Relaxed structures from a DFT study of interstitial H near the interface of pseudomorphic Al0.25Ga0.75N on GaN(0001)

They can include metastable forms and reference structures, such as a clean host or a free molecule. Learned potentials proposed many of the starting structures, and made any amorphous part.

A periodic cell (Al40Ga280HN320, charge +1), relaxed in HSE06:
641
Lattice="12.7344 11.0283 0 -12.7344 11.0283 0 0 0 25.7721" pbc="T T T"
N 6.366 7.298 0.599
Ga 6.366 9.181 0.586
N -0.002 1.84 0.71
N -4.779 4.592 0.71
N -1.591 4.594 0.71
N 1.59 4.595 0.709
N 4.776 4.594 0.708
N -6.368 7.351 0.666
N -3.184 7.354 0.71
N 0.001 7.352 0.665
N 3.187 7.356 0.703
N -11.142 10.108 0.71
N -7.962 10.108 0.711
N -4.775 10.108 0.711
N -1.594 10.108 0.71
N 1.595 10.107 0.709
N 4.739 10.126 0.652
N 7.992 10.126 0.652
N 11.136 10.107 0.709
N -9.552 12.865 0.665
N -6.368 12.869 0.71
N -3.184 12.865 0.665
N 0 12.868 0.71
N 3.185 12.865 0.664
N 6.366 12.863 0.705
N 9.547 12.864 0.664
N -4.778 15.623 0.708
N -1.592 15.623 0.709
N 1.588 15.622 0.71
N 4.777 15.62 0.71
N -3.189 18.384 0.704
N -0.003 18.381 0.665
N 3.182 18.382 0.711
Ga -3.184 3.673 1.334
Ga -0.001 3.676 1.347
Ga 3.18 3.667 1.334
Ga -4.782 6.437 1.335
Ga -1.589 6.436 1.335
Ga 1.583 6.434 1.334
Ga 4.769 6.429 1.334
Ga -9.551 9.19 1.348
Ga -6.368 9.184 1.335
Ga -3.186 9.19 1.348
Ga -0.004 9.184 1.335
Ga 3.176 9.184 1.348
Ga 9.556 9.184 1.348
Ga -11.139 11.949 1.335
Ga -7.965 11.949 1.335
Ga -4.772 11.949 1.335
Ga -1.598 11.949 1.335
Ga 1.594 11.951 1.335
Ga 4.771 11.958 1.335
Ga 7.961 11.958 1.335
Ga 11.138 11.951 1.335
Ga -6.368 14.701 1.347
Ga -3.182 14.695 1.334
Ga -0.001 14.704 1.347
Ga 3.182 14.702 1.334
Ga 6.366 14.708 1.347
Ga -4.771 17.457 1.335
Ga -1.585 17.462 1.334
Ga 1.586 17.465 1.335
Ga 4.779 17.465 1.335
Ga 0.002 20.212 1.335
H 6.366 9.223 2.542
N -3.185 3.675 3.29
N 0 3.677 3.299
N 3.182 3.675 3.29
N -4.779 6.433 3.291
N -1.59 6.435 3.291
N 1.594 6.437 3.29
N 4.781 6.439 3.289
N -9.552 9.19 3.3
N -6.368 9.188 3.292
N -3.185 9.19 3.299
N -0.001 9.188 3.291
N 3.188 9.194 3.299
N 9.544 9.194 3.299
N -11.143 11.948 3.291
N -7.962 11.949 3.291
N -4.775 11.949 3.291
N -1.594 11.949 3.291
N 1.594 11.948 3.292
N 4.772 11.943 3.291
N 7.96 11.943 3.291
N 11.138 11.948 3.292
N -6.368 14.707 3.299
N -3.184 14.703 3.29
N -0.002 14.705 3.299
N 3.183 14.703 3.29
N 6.366 14.698 3.299
N -4.784 17.467 3.289
N -1.596 17.466 3.29
N 1.587 17.463 3.291
N 4.776 17.461 3.291
N -0.001 20.216 3.291
N 6.366 9.196 3.547
Ga 0 1.838 3.931
Ga -4.776 4.597 3.931
Ga -1.593 4.597 3.93
Ga 1.591 4.596 3.931
Ga 4.771 4.589 3.932
Ga -6.368 7.353 3.933
Ga -3.185 7.351 3.93
Ga -0.001 7.352 3.934
Ga 3.182 7.352 3.938
Ga -11.143 10.11 3.93
Ga -7.959 10.11 3.93
Ga -4.778 10.11 3.93
Ga -1.594 10.11 3.93
Ga 1.582 10.111 3.932
Ga 11.151 10.111 3.933
Ga -9.552 12.865 3.933
Ga -6.368 12.864 3.93
Ga -3.185 12.865 3.933
Ga -0.003 12.867 3.931
Ga 3.177 12.874 3.936
Ga 6.366 12.866 3.939
Ga 9.555 12.874 3.936
Ga -4.773 15.617 3.932
Ga -1.594 15.625 3.931
Ga 1.59 15.626 3.93
Ga 4.774 15.625 3.931
Ga -3.184 18.38 3.938
Ga -0.001 18.38 3.934
Ga 3.183 18.379 3.93
Ga 6.366 7.293 3.995
Ga 4.718 10.144 4.001
Ga 8.014 10.144 4.001
N -0.002 1.838 5.886
N -4.776 4.595 5.886
N -1.593 4.596 5.886
N 1.591 4.596 5.886
N 4.773 4.598 5.886
N 6.366 7.343 5.926
N -6.368 7.352 5.887
N -3.184 7.352 5.885
N 0 7.353 5.888
N 3.185 7.354 5.891
N -11.144 10.11 5.885
N -7.96 10.11 5.885
N -4.777 10.11 5.885
N -1.592 10.11 5.885
N 1.591 10.109 5.887
N 4.764 10.117 5.93
N 7.968 10.116 5.93
N 11.141 10.109 5.887
N -9.552 12.867 5.887
N -6.368 12.868 5.886
N -3.184 12.867 5.887
N 0 12.866 5.886
N 3.184 12.867 5.889
N 6.366 12.863 5.891
N 9.549 12.867 5.889
N -4.775 15.626 5.886
N -1.594 15.625 5.886
N 1.591 15.624 5.885
N 4.774 15.623 5.886
N -3.187 18.382 5.891
N -0.002 18.381 5.887
N 3.182 18.38 5.885
Ga -3.184 3.679 6.526
Ga -0.001 3.676 6.524
Ga 3.181 3.675 6.526
Ga -4.776 6.434 6.524
Ga -1.594 6.434 6.524
Ga 1.589 6.432 6.527
Ga 4.766 6.427 6.546
Ga -9.551 9.191 6.523
Ga -6.368 9.191 6.523
Ga -3.186 9.191 6.523
Ga -0.004 9.191 6.526
Ga 3.171 9.187 6.548
Ga 6.366 9.192 6.549
Ga 9.561 9.187 6.548
Ga -11.144 11.947 6.524
Ga -7.96 11.947 6.524
Ga -4.777 11.947 6.524
Ga -1.593 11.947 6.524
Ga 1.59 11.948 6.527
Ga 11.143 11.948 6.527
Ga 4.772 11.959 6.548
Ga 7.96 11.959 6.549
Ga -6.368 14.704 6.527
Ga -3.183 14.704 6.526
Ga -0.001 14.705 6.524
Ga 3.182 14.708 6.526
Ga 6.366 14.707 6.527
Ga -4.768 17.455 6.546
Ga -1.592 17.461 6.527
Ga 1.591 17.462 6.524
Ga 4.774 17.462 6.524
Ga 0.001 20.219 6.526
N -3.184 3.677 8.48
N -0.001 3.676 8.481
N 3.183 3.677 8.479
N -4.776 6.433 8.478
N -1.593 6.434 8.478
N 1.591 6.433 8.481
N 4.771 6.432 8.493
N -9.552 9.191 8.48
N -6.368 9.191 8.478
N -3.185 9.191 8.48
N -0.001 9.191 8.48
N 3.18 9.189 8.497
N 6.366 9.191 8.495
N 9.552 9.189 8.497
N -11.144 11.947 8.478
N -7.96 11.948 8.478
N -4.777 11.948 8.478
N -1.592 11.948 8.478
N 1.591 11.947 8.481
N 11.141 11.947 8.481
N 4.775 11.951 8.495
N 7.958 11.951 8.495
N -6.368 14.706 8.482
N -3.185 14.705 8.479
N -0.001 14.705 8.481
N 3.182 14.705 8.48
N 6.366 14.705 8.483
N -4.774 17.461 8.493
N -1.593 17.462 8.481
N 1.59 17.462 8.478
N 4.774 17.461 8.478
N -0.001 20.219 8.48
Ga 0 1.837 9.118
Ga -4.775 4.597 9.119
Ga -1.593 4.597 9.118
Ga 1.592 4.595 9.119
Ga 4.773 4.593 9.124
Ga 3.179 7.349 9.13
Ga -6.368 7.353 9.114
Ga -3.185 7.352 9.117
Ga -0.002 7.353 9.116
Ga 6.366 7.35 9.126
Ga -11.144 10.11 9.117
Ga -7.959 10.11 9.116
Ga -4.778 10.11 9.116
Ga -1.593 10.11 9.117
Ga 1.586 10.112 9.125
Ga 4.773 10.112 9.129
Ga 7.959 10.112 9.13
Ga 11.146 10.112 9.125
Ga -9.552 12.866 9.115
Ga -6.368 12.865 9.117
Ga -3.185 12.866 9.115
Ga -0.002 12.866 9.118
Ga 3.179 12.87 9.123
Ga 6.366 12.87 9.13
Ga 9.553 12.87 9.123
Ga -4.775 15.621 9.124
Ga -1.594 15.624 9.119
Ga 1.591 15.625 9.118
Ga 4.773 15.626 9.119
Ga -3.181 18.377 9.13
Ga 0 18.381 9.116
Ga 3.183 18.38 9.117
N -0.001 1.836 11.074
N -4.774 4.597 11.075
N -1.595 4.597 11.074
N 1.593 4.597 11.075
N 4.772 4.596 11.078
N -3.185 7.35 11.072
N 3.182 7.349 11.082
N -6.368 7.352 11.067
N -0.001 7.353 11.069
N 6.366 7.352 11.076
N -11.146 10.111 11.073
N -7.958 10.111 11.072
N -4.779 10.111 11.072
N -1.591 10.111 11.073
N 1.588 10.112 11.079
N 4.776 10.111 11.082
N 7.956 10.111 11.082
N 11.145 10.111 11.079
N -9.552 12.867 11.068
N -6.368 12.864 11.073
N -3.185 12.867 11.068
N -0.001 12.864 11.074
N 3.182 12.867 11.074
N 6.366 12.865 11.083
N 9.551 12.867 11.074
N -4.774 15.624 11.078
N -1.595 15.625 11.074
N 1.593 15.625 11.073
N 4.772 15.625 11.075
N -3.184 18.378 11.082
N -0.001 18.381 11.069
N 3.182 18.378 11.072
Ga -3.184 3.676 11.714
Ga -0.001 3.676 11.701
Ga 3.182 3.673 11.714
Ga -4.779 6.435 11.711
Ga -1.592 6.435 11.712
Ga 1.587 6.434 11.716
Ga 4.776 6.433 11.718
Ga -9.551 9.191 11.7
Ga -6.368 9.188 11.711
Ga -3.185 9.191 11.7
Ga -0.003 9.188 11.714
Ga 3.181 9.191 11.707
Ga 6.366 9.188 11.719
Ga 9.551 9.191 11.707
Ga -11.141 11.948 11.712
Ga -7.962 11.948 11.711
Ga -4.775 11.948 11.711
Ga -1.595 11.948 11.712
Ga 1.591 11.949 11.716
Ga 4.771 11.95 11.718
Ga 7.961 11.95 11.719
Ga 11.141 11.949 11.716
Ga -6.368 14.703 11.704
Ga -3.184 14.701 11.714
Ga -0.001 14.705 11.701
Ga 3.182 14.704 11.714
Ga 6.366 14.707 11.704
Ga -4.778 17.462 11.718
Ga -1.589 17.462 11.716
Ga 1.589 17.463 11.712
Ga 4.776 17.464 11.711
Ga 0 20.216 11.714
N -0.001 3.676 13.648
N -9.552 9.19 13.648
N -3.185 9.19 13.648
N -0.001 14.705 13.648
N -3.185 3.642 13.674
N 3.182 3.641 13.674
N -4.807 6.451 13.672
N -1.563 6.451 13.672
N 1.56 6.451 13.676
N 4.804 6.451 13.678
N -6.368 9.156 13.671
N -0.001 9.155 13.674
N 3.183 9.191 13.654
N 6.366 9.155 13.679
N 9.55 9.19 13.654
N -11.113 11.965 13.672
N -7.99 11.965 13.671
N -4.746 11.965 13.671
N -1.623 11.965 13.672
N 1.621 11.965 13.676
N 4.744 11.965 13.678
N 7.988 11.965 13.678
N 11.112 11.965 13.676
N -6.368 14.704 13.651
N -3.185 14.669 13.674
N 3.182 14.67 13.674
N 6.366 14.705 13.652
N -4.807 17.479 13.678
N -1.563 17.479 13.675
N 1.561 17.479 13.672
N 4.805 17.479 13.672
N -0.001 20.184 13.674
Ga 0 1.84 14.288
Ga -4.778 4.596 14.289
Ga -1.591 4.595 14.288
Ga 1.589 4.593 14.289
Ga 4.776 4.593 14.29
Al -6.368 7.353 14.274
Ga -3.185 7.354 14.288
Al -0.002 7.352 14.275
Ga 3.182 7.354 14.292
Al 6.366 7.352 14.279
Ga -11.141 10.109 14.288
Ga -7.961 10.108 14.287
Ga -4.775 10.108 14.287
Ga -1.596 10.109 14.288
Ga 1.591 10.108 14.29
Ga 4.773 10.108 14.293
Ga 7.96 10.108 14.293
Ga 11.141 10.108 14.291
Al -9.551 12.865 14.274
Ga -6.368 12.867 14.288
Al -3.185 12.865 14.274
Ga -0.002 12.869 14.288
Al 3.182 12.867 14.277
Ga 6.366 12.869 14.292
Al 9.55 12.867 14.277
Ga -4.778 15.622 14.29
Ga -1.591 15.622 14.289
Ga 1.589 15.623 14.288
Ga 4.776 15.624 14.289
Ga -3.184 18.382 14.292
Al 0 18.38 14.275
Ga 3.183 18.383 14.288
N 0 1.873 16.245
N -4.807 4.579 16.245
N -1.562 4.578 16.245
N 1.56 4.577 16.245
N 4.805 4.577 16.248
N -6.368 7.353 16.169
N -3.185 7.388 16.245
N -0.002 7.352 16.17
N 6.366 7.353 16.176
N -11.113 10.092 16.245
N -7.99 10.091 16.244
N -4.746 10.092 16.244
N -1.624 10.092 16.245
N 1.621 10.091 16.248
N 11.111 10.091 16.248
N -9.552 12.865 16.169
N -6.368 12.9 16.244
N -3.185 12.865 16.169
N -0.002 12.902 16.245
N 3.183 12.867 16.173
N 9.549 12.867 16.173
N -4.807 15.606 16.248
N -1.562 15.605 16.245
N 1.56 15.606 16.245
N 4.804 15.607 16.245
N 0 18.38 16.17
N 3.183 18.416 16.245
N 3.183 7.387 16.25
N 4.745 10.091 16.251
N 7.987 10.091 16.252
N 6.366 12.901 16.251
N -3.185 18.416 16.25
Ga -3.185 3.67 16.846
Al -0.002 3.676 16.843
Ga 3.181 3.666 16.846
Ga -4.784 6.439 16.847
Ga -1.587 6.438 16.846
Ga 1.581 6.436 16.845
Ga 4.782 6.436 16.849
Al -9.551 9.19 16.843
Ga -6.368 9.182 16.847
Al -3.185 9.19 16.843
Ga -0.003 9.181 16.846
Al 3.182 9.191 16.845
Al 9.55 9.191 16.846
Ga -11.136 11.951 16.846
Ga -7.967 11.95 16.846
Ga -4.769 11.95 16.846
Ga -1.6 11.951 16.846
Ga 1.596 11.952 16.845
Ga 4.766 11.952 16.849
Ga 7.966 11.952 16.849
Ga 11.136 11.952 16.845
Al -6.368 14.702 16.841
Ga -3.183 14.694 16.845
Al -0.001 14.704 16.843
Ga 3.183 14.698 16.846
Al 6.366 14.707 16.842
Ga -4.784 17.464 16.849
Ga -1.583 17.464 16.845
Ga 1.585 17.466 16.846
Ga 4.782 17.467 16.847
Ga 0.001 20.21 16.846
Ga 6.366 9.182 16.851
N -0.002 3.676 18.736
N -9.551 9.19 18.736
N -3.185 9.19 18.736
N 3.183 9.192 18.742
N 9.549 9.192 18.742
N -6.368 14.701 18.734
N 0 14.704 18.736
N 6.366 14.708 18.735
N -3.185 3.641 18.804
N 3.181 3.637 18.804
N -4.809 6.453 18.805
N -1.562 6.452 18.805
N 1.555 6.45 18.803
N 4.809 6.451 18.811
N -6.368 9.153 18.805
N -0.003 9.152 18.804
N 6.366 9.153 18.817
N -11.111 11.965 18.805
N -7.993 11.965 18.805
N -4.744 11.965 18.805
N -1.625 11.965 18.805
N 1.621 11.967 18.803
N 4.741 11.965 18.811
N 7.992 11.965 18.811
N 11.111 11.967 18.803
N -3.183 14.665 18.804
N 3.183 14.669 18.804
N -4.811 17.479 18.811
N -1.558 17.479 18.803
N 1.559 17.48 18.805
N 4.807 17.481 18.805
N 0.001 20.18 18.804
Ga 0.001 1.846 19.406
Ga -4.782 4.594 19.406
Ga -1.586 4.593 19.406
Ga 1.583 4.59 19.405
Ga 4.78 4.584 19.401
Al -6.368 7.353 19.407
Ga -3.185 7.361 19.407
Al -0.003 7.352 19.405
Ga 3.178 7.357 19.398
Al 6.366 7.351 19.411
Ga -11.135 10.105 19.406
Ga -7.966 10.104 19.407
Ga -4.77 10.104 19.407
Ga -1.602 10.105 19.406
Ga 1.591 10.108 19.401
Ga 4.768 10.105 19.41
Ga 7.965 10.105 19.41
Ga 11.141 10.108 19.401
Al -9.552 12.864 19.405
Ga -6.368 12.87 19.407
Al -3.185 12.864 19.405
Ga -0.003 12.874 19.406
Al 3.178 12.87 19.401
Ga 6.366 12.88 19.398
Al 9.555 12.87 19.401
Ga -4.783 15.612 19.401
Ga -1.585 15.618 19.405
Ga 1.584 15.621 19.406
Ga 4.78 15.622 19.406
Ga -3.18 18.385 19.398
Al 0.001 18.38 19.404
Ga 3.183 18.389 19.407
N -6.368 7.352 21.298
N -0.003 7.352 21.296
N 6.366 7.355 21.316
N -9.552 12.863 21.296
N -3.185 12.863 21.296
N 3.176 12.871 21.291
N 9.556 12.871 21.291
N 0.001 18.381 21.296
N 0 1.875 21.367
N -4.808 4.578 21.366
N -1.559 4.578 21.366
N 1.558 4.575 21.366
N 4.806 4.568 21.36
N -3.185 7.39 21.367
N 3.176 7.386 21.357
N -11.109 10.09 21.366
N -7.992 10.09 21.367
N -4.745 10.09 21.367
N -1.627 10.09 21.366
N 1.617 10.094 21.36
N 4.744 10.09 21.388
N 7.988 10.09 21.388
N 11.116 10.094 21.36
N -6.368 12.9 21.366
N -0.002 12.904 21.367
N 6.366 12.912 21.358
N -4.808 15.596 21.36
N -1.56 15.603 21.366
N 1.557 15.606 21.366
N 4.805 15.607 21.366
N -3.178 18.414 21.357
N 3.183 18.418 21.367
Ga 4.766 6.423 21.944
Al 3.165 9.183 21.948
Al 9.567 9.183 21.948
Ga 4.764 11.972 21.944
Ga 7.969 11.972 21.944
Ga -4.768 17.452 21.944
Ga -3.182 3.674 21.966
Al -0.002 3.676 21.969
Ga 3.18 3.662 21.965
Ga -4.784 6.44 21.969
Ga -1.587 6.438 21.968
Ga 1.576 6.434 21.965
Al -9.55 9.19 21.97
Ga -6.368 9.182 21.969
Al -3.187 9.19 21.97
Ga -0.007 9.181 21.966
Ga 6.366 9.181 21.971
Ga -11.136 11.95 21.968
Ga -7.967 11.949 21.968
Ga -4.769 11.949 21.968
Ga -1.601 11.95 21.968
Ga 1.595 11.953 21.965
Ga 11.138 11.953 21.965
Al -6.368 14.698 21.966
Ga -3.182 14.69 21.965
Al 0 14.704 21.969
Ga 3.18 14.702 21.966
Al 6.366 14.713 21.966
Ga -1.578 17.462 21.964
Ga 1.585 17.467 21.968
Ga 4.782 17.468 21.969
Ga 0.004 20.209 21.965
N 3.152 9.179 23.84
N 9.58 9.179 23.84
N -3.182 3.644 23.925
N 3.177 3.63 23.924
N -0.002 3.676 23.864
N 4.787 6.432 23.9
N -4.811 6.454 23.927
N -1.559 6.454 23.926
N 1.553 6.451 23.925
N -0.008 9.149 23.925
N -9.55 9.19 23.864
N -6.368 9.15 23.927
N -3.187 9.19 23.864
N -11.111 11.965 23.926
N -7.995 11.966 23.927
N -4.742 11.966 23.927
N -1.626 11.965 23.926
N 1.625 11.967 23.926
N 4.733 11.998 23.903
N 7.998 11.998 23.903
N 11.107 11.967 23.926
N -6.368 14.702 23.863
N -3.18 14.658 23.924
N 0 14.704 23.864
N 3.18 14.673 23.925
N 6.366 14.709 23.862
N -4.789 17.46 23.9
N -1.555 17.479 23.924
N 1.557 17.482 23.926
N 4.809 17.483 23.927
N 0.006 20.177 23.925
N 6.366 9.149 24.019
Ga 4.681 10.158 24.438
Ga 8.052 10.158 24.439
Ga 0.002 1.844 24.528
Ga -4.78 4.598 24.528
Ga -1.586 4.597 24.528
Ga 1.584 4.589 24.527
Ga 4.771 4.573 24.525
Ga 3.173 7.348 24.52
Al 6.366 7.258 24.453
Al -6.368 7.354 24.538
Ga -3.186 7.358 24.529
Al -0.005 7.351 24.537
Ga -11.134 10.106 24.529
Ga -7.963 10.105 24.529
Ga -4.773 10.105 24.529
Ga -1.603 10.106 24.529
Ga 1.574 10.109 24.527
Ga 11.159 10.109 24.527
Al -9.553 12.861 24.538
Ga -6.368 12.865 24.528
Al -3.183 12.861 24.538
Ga -0.004 12.872 24.528
Al 3.171 12.883 24.535
Ga 6.366 12.885 24.522
Al 9.561 12.883 24.535
Ga -4.773 15.601 24.525
Ga -1.586 15.617 24.527
Ga 1.584 15.625 24.528
Ga 4.777 15.626 24.528
Ga -3.176 18.377 24.52
Al 0.003 18.38 24.537
Ga 3.184 18.386 24.529
